Computed properties of FrKCuAuTe2 (P3m1)

This crystal was derived from FrKAg2Te2 (P-3m1; itself a constructed crystal) by making a 1 + 1 superlattice of Ag and Au (0001) planes (on the ordered crystal's own axes), then replacing Ag by Cu.

Method
Structure relaxed by r2SCAN in the program VASP. Also run on that structure: the hybrid HSE06 (VASP). Relaxed separately: PBEsol (VASP) and the machine-learned potential PET-MAD-S 1.6.

Computing times, on virtual CPUs of a shared Intel Xeon server
Method | k-points | One run
r2SCAN (VASP) | 6×6×3 | 5.7 min on 1 CPU
PBEsol (VASP) | 6×6×3 | 85 s on 1 CPU
LAK (VASP) | 6×6×3 | 8.2 min on 1 CPU
HSE06 (VASP) | 4×4×2 | 2 min on 8 CPUs
PET-MAD-S 1.6 | n/a | under 1 s on 1 CPU
One run is the wall time to compute the 6-atom cell from scratch, at fixed geometry with those k-points, plus any analysis of its bands, orbitals and charges, which differs between methods.

Spin-orbit coupling is left out of the properties listed below, though the crystal holds Te.

Structure
Trigonal, P3m1 (No. 156), with a = 4.631 Å, c = 10.820 Å
K 1a (0, 0, 0.5011)
Au 1c (2/3, 1/3, 0.2731)
Cu 1b (1/3, 2/3, 0.7274)
Te 1c (2/3, 1/3, 0.7271), 1b (1/3, 2/3, 0.2725)
Fr 1a (0, 0, 0.9988)

Properties
Property | r2SCAN | HSE06 | PBEsol | PET-MAD-S 1.6
Band gap (eV) | 0.00 | 0.30 | 0.00 | n/a
Formation energy (eV/atom) | −0.700 | n/a | −0.548 | −0.699
Volume per atom (Å³) | 33.49 | n/a | 32.35 | 33.49
Bulk modulus (GPa) | n/a | n/a | n/a | 29

It has no band gap in r2SCAN. The hybrid B3LYP in the program VASP has no result, as it ends with partly filled bands, in which exact exchange at long range can trap a run.

Stability
At 0 K, PET-MAD-S 1.6 finds no imaginary vibration in a supercell of 24 atoms.